Relaxed structures: P42/mnm CrO2(110) on Fm-3m Ir(100)

2 cells of CrO2(110) on 5 of Ir(100), with [1-10] along [01-3]; the film is strained by +4.0% and −2.8% in the plane and −0.7% along its normal. The learned potential PET-MAD placed the film on the substrate, for up to three pairs of terminations. DFT then relaxed up to 6 Å on each side of the interface, with the rest of the substrate held and the rest of the film rigid, and the same atoms of each slab alone.

The interface (16 Cr, 35 Ir and 32 O atoms), relaxed in r2SCAN+rVV10:
83
Lattice="2.71 5.4201 0 -5.4201 2.71 0 0 0 38.4" pbc="T T F"
Ir -2.705 2.704 6.77
Ir 0.005 2.704 6.77
Ir -2.705 5.414 6.77
Ir 0.005 5.414 6.77
Ir -2.705 8.124 6.77
Ir -1.352 1.351 8.594
Ir -4.062 4.062 8.594
Ir -1.352 4.062 8.594
Ir 1.358 4.062 8.594
Ir -1.352 6.772 8.594
Ir -2.709 2.709 10.522
Ir 0.001 2.709 10.522
Ir -2.709 5.419 10.522
Ir 0.001 5.419 10.522
Ir -2.709 8.129 10.522
Ir -1.355 1.355 12.454
Ir -4.065 4.065 12.454
Ir -1.355 4.065 12.454
Ir 1.355 4.065 12.454
Ir -1.355 6.775 12.454
Ir -2.712 2.714 14.372
Ir 0.003 2.705 14.373
Ir -2.699 5.416 14.372
Ir 0.001 5.42 14.377
Ir 2.7 5.423 14.372
Ir -1.335 1.383 16.335
Ir -1.375 4.035 16.335
Ir -4.064 4.064 16.31
Ir 1.349 4.059 16.262
Ir -1.348 6.78 16.262
Ir 0 5.419 18.03
Ir -5.4 2.74 18.137
Ir -2.729 5.389 18.138
Ir -2.714 2.738 18.274
Ir 0.005 2.682 18.268
O -2.708 6.775 19.644
O 0.007 5.418 19.886
O -3.199 2.361 20.476
O 0.502 3.058 20.484
O -0.515 0.965 20.878
Cr -1.348 2.709 20.934
Cr -4.058 4.065 20.926
O -2.18 4.455 20.883
Cr 1.363 4.747 21.019
Cr -1.345 6.089 21.023
O -2.701 6.775 22.141
O 0.007 5.423 22.182
O -1.35 2.708 22.768
O -4.059 4.063 22.758
Cr -0.001 2.026 24.017
Cr -2.701 3.396 24.018
O 0.827 3.676 24.015
O -1.882 5.037 24.024
O 1.892 5.803 24.024
Cr -2.704 6.775 24.046
O -0.818 7.165 24.016
Cr 0.006 5.42 24.056
O -1.349 2.71 25.229
O -4.059 4.065 25.229
O 0.006 5.42 25.88
O -2.704 6.775 25.88
O -0.529 0.962 27.102
O -3.239 2.317 27.102
Cr -1.349 2.71 27.102
O 0.541 3.102 27.102
Cr -4.059 4.065 27.102
O -2.169 4.457 27.102
Cr 1.361 4.742 27.102
Cr -1.349 6.097 27.102
O 0.006 5.42 28.323
O -2.704 6.775 28.323
O -1.349 2.71 28.975
O -4.059 4.065 28.975
Cr 0.006 2.032 30.197
Cr -2.704 3.387 30.197
O 0.826 3.672 30.197
O -1.884 5.027 30.197
Cr 0.006 5.42 30.197
O 1.896 5.812 30.197
Cr -2.704 6.775 30.197
O -0.814 7.167 30.197
O -1.349 2.71 31.418
O -4.059 4.065 31.418

The strained slab of P42/mnm CrO2(110) alone (16 Cr and 32 O atoms), relaxed in r2SCAN+rVV10:
48
Lattice="2.71 5.4201 0 -5.4201 2.71 0 0 0 25.6" pbc="T T F"
O -0.04 5.447 6.986
O -2.758 6.789 6.987
Cr 1.169 4.836 8.012
Cr -1.541 6.191 8.014
O -0.551 1.003 8.094
O -3.257 2.357 8.095
O 0.496 3.089 8.093
O -2.217 4.446 8.093
Cr -1.371 2.72 8.33
Cr -4.083 4.072 8.329
O -0.014 5.431 9.376
O -2.729 6.781 9.376
O -1.356 2.711 10.089
O -4.067 4.065 10.088
Cr 0.009 5.416 11.226
Cr -2.702 6.771 11.226
Cr -0.004 2.035 11.313
Cr -2.714 3.39 11.313
O 0.827 3.678 11.255
O -1.882 5.033 11.255
O 1.89 5.803 11.255
O -0.82 7.158 11.255
O -1.354 2.71 12.474
O -4.064 4.065 12.474
O 0.001 5.42 13.126
O -2.709 6.775 13.126
O -0.534 0.962 14.347
O -3.244 2.317 14.347
Cr -1.354 2.71 14.347
O 0.536 3.102 14.347
Cr -4.064 4.065 14.347
O -2.174 4.457 14.347
Cr 1.356 4.742 14.347
Cr -1.354 6.097 14.347
O 0.001 5.42 15.569
O -2.709 6.775 15.569
O -1.354 2.71 16.221
O -4.064 4.065 16.221
Cr 0.001 2.032 17.442
Cr -2.709 3.387 17.442
O 0.821 3.672 17.442
O -1.889 5.027 17.442
Cr 0.001 5.42 17.442
O 1.891 5.812 17.442
Cr -2.709 6.775 17.442
O -0.819 7.167 17.442
O -1.354 2.71 18.664
O -4.064 4.065 18.664
